Relaxed structures: P42/mnm MgF2(110) on I41/amd LuPO4(100)

2 cells of MgF2(110) on 1 of LuPO4(100), with [001] along [001]; the film is strained by +3.4% and −2.3% in the plane and +0.6% along its normal. The learned potential PET-MAD placed the film on the substrate, for up to three pairs of terminations. DFT then relaxed up to 6 Å on each side of the interface, with the rest of the substrate held and the rest of the film rigid, and the same atoms of each slab alone.

The interface (48 F, 12 Lu, 24 Mg, 48 O and 12 P atoms), relaxed in r2SCAN+rVV10:
144
Lattice="5.9127 0 0 0 6.7079 0 0 0 53.76" pbc="T T F"
O 5.445 0.002 7.204
O 4.899 3.353 7.204
P 4.429 0 8.316
O 3.42 1.177 8.31
O 1.014 2.176 8.307
P 0.005 3.354 8.315
O 1.014 4.531 8.305
O 3.42 5.53 8.306
Lu 1.398 0.001 8.457
Lu 3.037 3.356 8.459
O 5.034 3.354 9.607
O 5.315 6.707 9.606
O 2.457 3.355 10.593
O 1.975 6.706 10.594
P 2.94 0 11.791
Lu 5.889 0.003 11.771
O 3.899 1.197 11.789
O 0.534 2.158 11.79
P 1.494 3.355 11.791
Lu 4.46 3.357 11.77
O 0.534 4.551 11.792
O 3.899 5.511 11.79
O 1.994 0 12.997
O 2.441 3.354 12.997
O 5.397 0 13.959
O 4.95 3.354 13.959
Lu 1.478 0 15.155
P 4.434 0 15.155
O 3.472 1.196 15.155
O 0.963 2.158 15.155
P 0 3.354 15.155
Lu 2.956 3.354 15.155
O 0.963 4.55 15.155
O 3.472 5.512 15.155
O 5.397 0 16.351
O 4.95 3.354 16.351
O 1.994 0 17.313
O 2.441 3.354 17.313
Lu 0 0 18.509
P 2.956 0 18.509
O 3.919 1.196 18.509
O 0.516 2.158 18.509
P 1.478 3.354 18.509
Lu 4.434 3.354 18.509
O 0.516 4.55 18.509
O 3.919 5.512 18.509
O 1.994 0 19.705
O 2.441 3.354 19.705
O 5.397 0 20.667
O 4.95 3.354 20.667
Lu 1.483 0.002 21.867
P 4.444 0.007 21.877
O 3.473 1.204 21.86
O 0.97 2.162 21.867
Lu 2.94 3.358 21.877
P 5.912 3.351 21.862
O 0.959 4.55 21.878
O 3.483 5.51 21.873
O 5.419 0.025 23.065
O 4.939 3.335 23.064
O 2.03 6.698 23.973
O 2.383 3.378 24.088
Lu 4.399 3.319 25.15
O 3.922 1.172 25.236
O 4.021 5.501 25.173
P 2.977 6.648 25.206
Lu 0.065 0 25.276
O 0.541 2.167 25.402
P 1.495 3.383 25.363
O 0.426 4.505 25.392
O 1.986 6.471 26.325
O 2.531 3.495 26.488
F 5.692 0.436 27.442
F 2.969 1.279 27.842
Mg 1.418 0.561 28.64
Mg 2.801 3.731 28.62
F 4.262 5.229 28.586
F 1.407 5.223 28.699
F 4.508 2.739 28.823
Mg 4.348 0.61 28.881
F 1.173 2.651 28.857
Mg 5.804 4.1 29.038
F 5.868 0.458 30.075
F 2.843 0.463 30.156
F 2.857 3.89 30.75
F 5.809 4.032 30.904
Mg 5.828 0.538 32.095
Mg 2.856 0.551 32.108
F 1.375 1.888 32.097
F 4.352 1.88 32.064
Mg 1.401 3.911 32.124
Mg 4.313 3.911 32.126
F 4.335 5.936 32.126
F 1.391 5.928 32.153
F 2.859 3.906 33.414
F 5.815 3.906 33.414
F 2.859 0.548 34.092
F 5.815 0.548 34.092
Mg 1.381 0.55 35.385
Mg 4.337 0.55 35.385
F 1.38 2.573 35.382
F 4.337 2.573 35.382
Mg 2.858 3.904 35.385
Mg 5.815 3.904 35.385
F 1.38 5.236 35.388
F 4.336 5.236 35.388
F 2.859 0.552 36.677
F 5.815 0.552 36.677
F 2.859 3.902 37.355
F 5.815 3.902 37.355
Mg 2.858 0.55 38.647
Mg 5.815 0.55 38.647
Mg 1.381 3.904 38.647
Mg 4.337 3.904 38.647
F 1.38 5.927 38.644
F 4.337 5.927 38.644
F 1.38 1.882 38.651
F 4.336 1.882 38.651
F 2.859 3.906 39.94
F 5.815 3.906 39.94
F 2.859 0.548 40.618
F 5.815 0.548 40.618
Mg 1.381 0.552 41.883
Mg 4.337 0.552 41.883
F 1.381 2.57 41.924
F 4.338 2.57 41.924
F 1.381 5.241 41.93
F 4.337 5.241 41.93
Mg 2.859 3.905 41.959
Mg 5.815 3.905 41.959
F 2.859 0.553 43.189
F 5.815 0.553 43.189
F 2.858 3.902 43.939
F 5.814 3.902 43.939
Mg 2.86 0.551 45.104
Mg 5.816 0.551 45.104
F 1.382 1.811 45.317
F 4.338 1.811 45.317
Mg 1.379 3.904 45.343
Mg 4.336 3.904 45.343
F 1.382 5.997 45.311
F 4.338 5.997 45.311
F 2.857 3.91 46.514
F 5.813 3.91 46.514

The strained slab of P42/mnm MgF2(110) alone (48 F and 24 Mg atoms), relaxed in r2SCAN+rVV10:
72
Lattice="5.9127 0 0 0 6.7079 0 0 0 32" pbc="T T F"
F 2.857 0.562 6.506
F 5.813 0.562 6.506
Mg 1.378 0.562 7.662
Mg 4.335 0.562 7.662
F 1.379 2.655 7.711
F 4.335 2.655 7.711
F 1.379 5.177 7.711
F 4.335 5.177 7.711
Mg 2.857 3.916 7.905
Mg 5.813 3.916 7.905
F 2.857 0.562 9.08
F 5.813 0.562 9.08
F 2.857 3.914 9.825
F 5.813 3.914 9.825
Mg 2.857 0.56 11.055
Mg 5.813 0.56 11.055
F 1.379 1.896 11.093
F 4.335 1.896 11.093
Mg 1.379 3.914 11.129
Mg 4.335 3.914 11.129
F 1.379 5.933 11.092
F 4.335 5.933 11.092
F 2.857 3.916 12.397
F 5.813 3.916 12.397
F 2.857 0.558 13.075
F 5.814 0.558 13.075
Mg 1.379 0.56 14.368
Mg 4.335 0.56 14.368
F 1.379 2.582 14.365
F 4.335 2.582 14.365
Mg 2.857 3.914 14.367
Mg 5.813 3.914 14.367
F 1.378 5.245 14.371
F 4.335 5.245 14.371
F 2.857 0.562 15.66
F 5.813 0.562 15.66
F 2.857 3.912 16.338
F 5.814 3.912 16.338
Mg 2.857 0.56 17.63
Mg 5.813 0.56 17.63
F 1.378 1.891 17.633
F 4.335 1.891 17.633
Mg 1.379 3.914 17.63
Mg 4.335 3.914 17.63
F 1.379 5.936 17.627
F 4.335 5.936 17.627
F 2.857 3.916 18.922
F 5.813 3.916 18.922
F 2.857 0.558 19.601
F 5.814 0.558 19.601
Mg 1.379 0.562 20.866
Mg 4.335 0.562 20.866
F 1.379 2.58 20.907
F 4.336 2.58 20.907
Mg 2.857 3.915 20.942
Mg 5.814 3.915 20.942
F 1.379 5.25 20.913
F 4.335 5.25 20.913
F 2.857 0.563 22.172
F 5.813 0.563 22.172
F 2.856 3.912 22.922
F 5.812 3.912 22.922
Mg 2.858 0.56 24.087
Mg 5.814 0.56 24.087
F 1.38 1.821 24.3
F 4.337 1.821 24.3
Mg 1.377 3.914 24.326
Mg 4.334 3.914 24.326
F 1.38 6.007 24.294
F 4.336 6.007 24.294
F 2.855 3.919 25.497
F 5.811 3.919 25.497
